Relaxed structures: R-3m AgInO2(01-12) on P41212 TeO2(101)

4 cells of AgInO2(01-12) on 2 of TeO2(101), with [4-3-11] along [10-1]; the film is strained by +2.9% and −3.4% in the plane and +0.4% along its normal. The learned potential PET-MAD placed the film on the substrate, for up to three pairs of terminations. DFT then relaxed up to 6 Å on each side of the interface, with the rest of the substrate held and the rest of the film rigid, and the same atoms of each slab alone.

The interface (36 Ag, 36 In, 152 O and 40 Te atoms), relaxed in r2SCAN+rVV10:
264
Lattice="0 8.9761 0 -9.5518 0 0 0 0 57.6" pbc="T T F"
O -5.684 0.232 6.895
O -0.908 0.232 6.895
Te -4.819 7.467 6.996
Te -0.043 7.467 6.996
O -8.831 5.413 7.138
O -4.055 5.413 7.138
O -5.524 2.971 7.396
O -0.748 2.971 7.396
Te -6.876 1.696 7.725
Te -2.1 1.696 7.725
O -6.179 6.709 8.075
O -1.404 6.709 8.075
O -8.517 8.15 8.484
O -3.741 8.15 8.484
Te -9.382 4.393 8.62
Te -4.606 4.393 8.62
O -7.988 3.124 8.876
O -3.212 3.124 8.876
O -6.44 1.051 9.463
O -1.664 1.051 9.463
O -7.931 5.573 9.767
O -3.155 5.573 9.767
Te -7.28 7.318 9.758
Te -2.504 7.318 9.758
Te -4.866 1.395 10.907
Te -0.091 1.395 10.907
O -5.422 3.183 11.119
O -0.646 3.183 11.119
O -8.893 7.744 11.068
O -4.117 7.744 11.068
O -5.924 5.796 11.626
O -1.148 5.796 11.626
Te -7.055 4.29 11.928
Te -2.279 4.29 11.928
O -6.008 0.507 12.131
O -1.233 0.507 12.131
O -8.396 1.86 12.551
O -3.62 1.86 12.551
Te -9.443 7.053 12.754
Te -4.667 7.053 12.754
O -8.319 5.567 13.041
O -3.543 5.567 13.041
O -6.507 3.693 13.63
O -1.731 3.693 13.63
O -7.82 8.14 13.565
O -3.044 8.14 13.565
Te -7.273 0.957 13.765
Te -2.497 0.957 13.765
Te -4.885 3.952 14.961
Te -0.109 3.952 14.961
O -8.895 1.215 15.096
O -4.119 1.215 15.096
O -5.432 5.744 15.161
O -0.656 5.744 15.161
O -5.931 8.317 15.685
O -1.155 8.317 15.685
Te -7.055 6.831 15.972
Te -2.279 6.831 15.972
O -6.008 3.049 16.175
O -1.233 3.049 16.175
O -8.396 4.401 16.595
O -3.62 4.401 16.595
Te -9.443 0.618 16.798
Te -4.667 0.618 16.798
O -8.319 8.109 17.085
O -3.543 8.109 17.085
O -7.82 1.705 17.608
O -3.044 1.705 17.608
O -6.507 6.234 17.674
O -1.731 6.234 17.674
Te -7.273 3.498 17.809
Te -2.497 3.498 17.809
Te -4.885 6.493 19.005
Te -0.109 6.493 19.005
O -8.895 3.756 19.14
O -4.119 3.756 19.14
O -5.432 8.285 19.205
O -0.656 8.285 19.205
O -5.931 1.882 19.728
O -1.155 1.882 19.728
Te -7.055 0.396 20.015
Te -2.279 0.396 20.015
O -6.008 5.59 20.219
O -1.233 5.59 20.219
O -8.396 6.942 20.638
O -3.62 6.942 20.638
Te -4.676 3.145 20.84
Te -9.434 3.158 20.861
O -8.309 1.652 21.129
O -3.555 1.663 21.154
O -3.067 4.276 21.64
O -7.824 4.239 21.683
O -6.49 8.744 21.694
O -1.684 8.742 21.696
Te -2.473 6.049 21.843
Te -7.272 6.028 21.856
Te -0.066 0.126 23.02
O -0.624 1.902 23.055
Te -4.994 0.021 23.158
O -8.897 6.349 23.292
O -3.994 6.308 23.356
O -5.685 1.722 23.514
O -1.064 4.348 23.779
Te -2.327 2.921 23.977
O -5.92 4.445 24.101
O -6.203 7.845 24.068
O -1.373 8.278 24.209
Te -7.183 3.039 24.482
O -8.526 0.581 24.78
Te -0.006 5.731 24.942
O -3.972 0.306 25.014
Te -4.521 5.632 25.035
O -3.361 4.168 25.175
O -1.82 1.957 25.484
O -8.373 4.393 25.496
Te -7.204 8.615 25.789
Te -2.333 8.865 25.816
O -8.214 7.047 25.973
O -2.887 6.988 26.075
O -6.742 2.445 26.185
O -7.734 0.196 27.734
O -5.343 7.045 27.704
O -0.412 2.463 27.828
O -2.922 4.644 27.893
In -7.919 2.364 28.155
In -3.287 6.653 28.274
In -0.928 4.369 28.415
Ag -6.797 5.749 28.443
Ag -4.347 3.315 28.465
In -5.609 8.937 28.479
Ag -1.886 1.208 28.614
Ag -9.206 7.904 28.58
O -5.898 2.003 28.901
O -8.291 4.377 28.894
O -1.155 6.493 28.882
O -3.483 8.796 28.883
O -8.274 1.91 30.374
O -3.543 6.409 30.447
O -1.143 4.123 30.538
O -5.918 8.617 30.538
Ag -0.208 0.613 31.047
In -8.6 3.948 31.021
In -1.462 6.2 31.031
In -3.802 8.449 31.048
In -6.249 1.722 31.051
Ag -2.651 2.84 31.123
Ag -5.031 5.096 31.056
Ag -7.42 7.31 31.111
O -4.157 1.523 31.642
O -6.525 3.781 31.649
O -8.93 6.01 31.645
O -1.723 8.274 31.644
O -6.563 1.343 33.158
O -8.951 3.587 33.158
O -1.787 5.831 33.158
O -4.175 8.075 33.158
Ag -8.062 0.043 33.759
In -4.479 1.164 33.759
Ag -0.899 2.288 33.759
In -6.867 3.408 33.759
Ag -3.287 4.532 33.759
In -9.255 5.652 33.759
Ag -5.675 6.776 33.759
In -2.091 7.896 33.759
O -2.394 0.985 34.361
O -4.782 3.228 34.361
O -7.17 5.473 34.361
O -0.007 7.716 34.361
O -4.777 0.776 35.885
O -7.165 3.02 35.885
O -0.002 5.264 35.885
O -2.389 7.508 35.885
In -2.694 0.598 36.486
Ag -8.665 1.721 36.486
In -5.082 2.842 36.486
Ag -1.501 3.965 36.486
In -7.47 5.086 36.486
Ag -3.889 6.209 36.486
In -0.306 7.33 36.486
Ag -6.277 8.453 36.486
O -0.609 0.418 37.088
O -2.997 2.662 37.088
O -5.385 4.906 37.088
O -7.773 7.15 37.088
O -2.992 0.21 38.611
O -5.38 2.454 38.611
O -7.768 4.698 38.611
O -0.604 6.942 38.611
In -0.908 0.032 39.213
Ag -6.88 1.155 39.213
In -3.296 2.276 39.213
Ag -9.268 3.399 39.213
In -5.684 4.52 39.213
Ag -2.104 5.643 39.213
In -8.072 6.764 39.213
Ag -4.492 7.887 39.213
O -1.212 2.096 39.815
O -3.6 4.34 39.815
O -5.988 6.584 39.815
O -8.376 8.828 39.815
O -3.595 1.888 41.338
O -5.982 4.132 41.338
O -8.37 6.376 41.338
O -1.207 8.62 41.338
Ag -5.094 0.589 41.94
In -1.511 1.709 41.94
Ag -7.482 2.833 41.94
In -3.899 3.953 41.94
Ag -0.318 5.077 41.94
In -6.287 6.197 41.94
Ag -2.706 7.321 41.94
In -8.675 8.441 41.94
O -8.978 1.53 42.542
O -1.814 3.774 42.542
O -4.202 6.018 42.542
O -6.59 8.262 42.542
O -1.809 1.322 44.065
O -4.197 3.566 44.065
O -6.585 5.81 44.065
O -8.973 8.054 44.065
Ag -3.309 0.023 44.666
In -9.277 1.143 44.666
Ag -5.697 2.267 44.666
In -2.113 3.387 44.666
Ag -8.085 4.511 44.666
In -4.501 5.631 44.666
Ag -0.921 6.755 44.666
In -6.889 7.875 44.666
O -7.193 0.964 45.269
O -0.029 3.208 45.269
O -2.417 5.452 45.269
O -4.805 7.696 45.269
O -0.068 0.773 46.771
O -2.455 3.017 46.771
O -4.843 5.261 46.771
O -7.231 7.505 46.771
Ag -3.964 1.708 47.315
Ag -6.352 3.952 47.315
Ag -8.74 6.196 47.315
Ag -1.576 8.44 47.315
In -7.554 0.576 47.396
In -0.39 2.82 47.396
In -2.778 5.064 47.396
In -5.166 7.308 47.396
O -5.461 0.407 47.912
O -7.849 2.651 47.912
O -0.685 4.895 47.912
O -3.073 7.139 47.912
O -7.84 0.275 49.563
O -0.676 2.519 49.563
O -3.064 4.763 49.563
O -5.452 7.007 49.563
In -5.658 0.173 50.041
Ag -2.231 1.163 49.989
In -8.046 2.417 50.041
Ag -4.619 3.407 49.989
In -0.883 4.661 50.041
Ag -7.006 5.651 49.989
In -3.271 6.905 50.041
Ag -9.394 7.895 49.989
O -6.086 2.1 50.693
O -8.474 4.344 50.693
O -1.31 6.588 50.693
O -3.698 8.832 50.693

The strained slab of R-3m AgInO2(01-12) alone (36 Ag, 36 In and 72 O atoms), relaxed in r2SCAN+rVV10:
144
Lattice="0 8.9761 0 -9.5518 0 0 0 0 36" pbc="T T F"
O -7.69 0.178 6.536
O -0.526 2.422 6.536
O -2.913 4.667 6.537
O -5.302 6.911 6.537
Ag -1.99 1.116 7.244
In -8.113 2.11 7.171
Ag -4.377 3.361 7.244
In -0.948 4.354 7.171
Ag -6.765 5.605 7.245
In -3.337 6.599 7.171
Ag -9.153 7.848 7.244
In -5.725 8.843 7.171
O -5.934 2.006 7.647
O -8.321 4.249 7.648
O -1.158 6.492 7.647
O -3.546 8.737 7.647
O -8.315 1.874 9.293
O -1.151 4.118 9.293
O -3.538 6.362 9.293
O -5.927 8.606 9.293
In -6.224 1.703 9.819
In -8.612 3.947 9.82
In -1.448 6.191 9.82
In -3.836 8.435 9.82
Ag -0.259 0.576 9.895
Ag -2.647 2.821 9.895
Ag -5.035 5.064 9.895
Ag -7.422 7.308 9.895
O -4.154 1.51 10.429
O -6.542 3.754 10.429
O -8.93 5.998 10.429
O -1.766 8.242 10.429
O -6.577 1.321 11.943
O -8.964 3.565 11.943
O -1.801 5.809 11.943
O -4.189 8.053 11.943
Ag -8.076 0.022 12.545
In -4.493 1.143 12.545
Ag -0.912 2.266 12.545
In -6.881 3.387 12.545
Ag -3.3 4.51 12.545
In -9.269 5.631 12.545
Ag -5.688 6.754 12.545
In -2.105 7.875 12.545
O -2.408 0.963 13.147
O -4.796 3.207 13.147
O -7.184 5.451 13.147
O -0.02 7.695 13.147
O -4.791 0.755 14.67
O -7.179 2.999 14.67
O -0.015 5.243 14.67
O -2.403 7.487 14.67
In -2.707 0.577 15.272
Ag -8.679 1.7 15.272
In -5.095 2.821 15.272
Ag -1.515 3.944 15.272
In -7.483 5.065 15.272
Ag -3.903 6.188 15.272
In -0.32 7.309 15.272
Ag -6.291 8.432 15.272
O -0.623 0.397 15.874
O -3.011 2.641 15.874
O -5.399 4.885 15.874
O -7.787 7.129 15.874
O -3.006 0.189 17.397
O -5.394 2.433 17.397
O -7.782 4.677 17.397
O -0.618 6.921 17.397
In -0.922 0.01 17.999
Ag -6.893 1.134 17.998
In -3.31 2.254 17.999
Ag -9.281 3.378 17.998
In -5.698 4.498 17.999
Ag -2.117 5.622 17.998
In -8.086 6.742 17.999
Ag -4.505 7.866 17.998
O -1.225 2.075 18.601
O -3.613 4.319 18.601
O -6.001 6.563 18.601
O -8.389 8.807 18.601
O -3.608 1.867 20.124
O -5.996 4.111 20.124
O -8.384 6.355 20.124
O -1.22 8.599 20.124
Ag -5.108 0.568 20.725
In -1.525 1.688 20.725
Ag -7.496 2.812 20.725
In -3.913 3.932 20.725
Ag -0.332 5.056 20.725
In -6.301 6.176 20.725
Ag -2.72 7.3 20.725
In -8.688 8.42 20.725
O -8.992 1.509 21.328
O -1.828 3.753 21.328
O -4.216 5.997 21.328
O -6.604 8.241 21.328
O -1.823 1.3 22.85
O -4.211 3.544 22.85
O -6.599 5.788 22.85
O -8.987 8.032 22.85
Ag -3.322 0.001 23.452
In -9.291 1.122 23.452
Ag -5.71 2.245 23.452
In -2.127 3.366 23.452
Ag -8.098 4.489 23.452
In -4.515 5.61 23.452
Ag -0.934 6.733 23.452
In -6.903 7.854 23.452
O -7.206 0.942 24.054
O -0.043 3.186 24.054
O -2.43 5.43 24.054
O -4.818 7.674 24.054
O -0.081 0.752 25.557
O -2.469 2.996 25.557
O -4.857 5.24 25.557
O -7.245 7.484 25.557
Ag -3.978 1.687 26.101
Ag -6.366 3.931 26.101
Ag -8.754 6.175 26.101
Ag -1.59 8.419 26.101
In -7.567 0.554 26.182
In -0.404 2.798 26.182
In -2.792 5.042 26.182
In -5.179 7.286 26.182
O -5.475 0.386 26.697
O -7.863 2.63 26.697
O -0.699 4.874 26.697
O -3.087 7.118 26.697
O -7.854 0.254 28.349
O -0.69 2.498 28.349
O -3.078 4.742 28.349
O -5.466 6.986 28.349
In -5.672 0.152 28.827
Ag -2.244 1.142 28.775
In -8.06 2.396 28.827
Ag -4.632 3.386 28.775
In -0.896 4.64 28.827
Ag -7.02 5.63 28.775
In -3.284 6.884 28.827
Ag -9.408 7.874 28.775
O -6.1 2.079 29.479
O -8.488 4.323 29.479
O -1.324 6.567 29.479
O -3.712 8.811 29.479
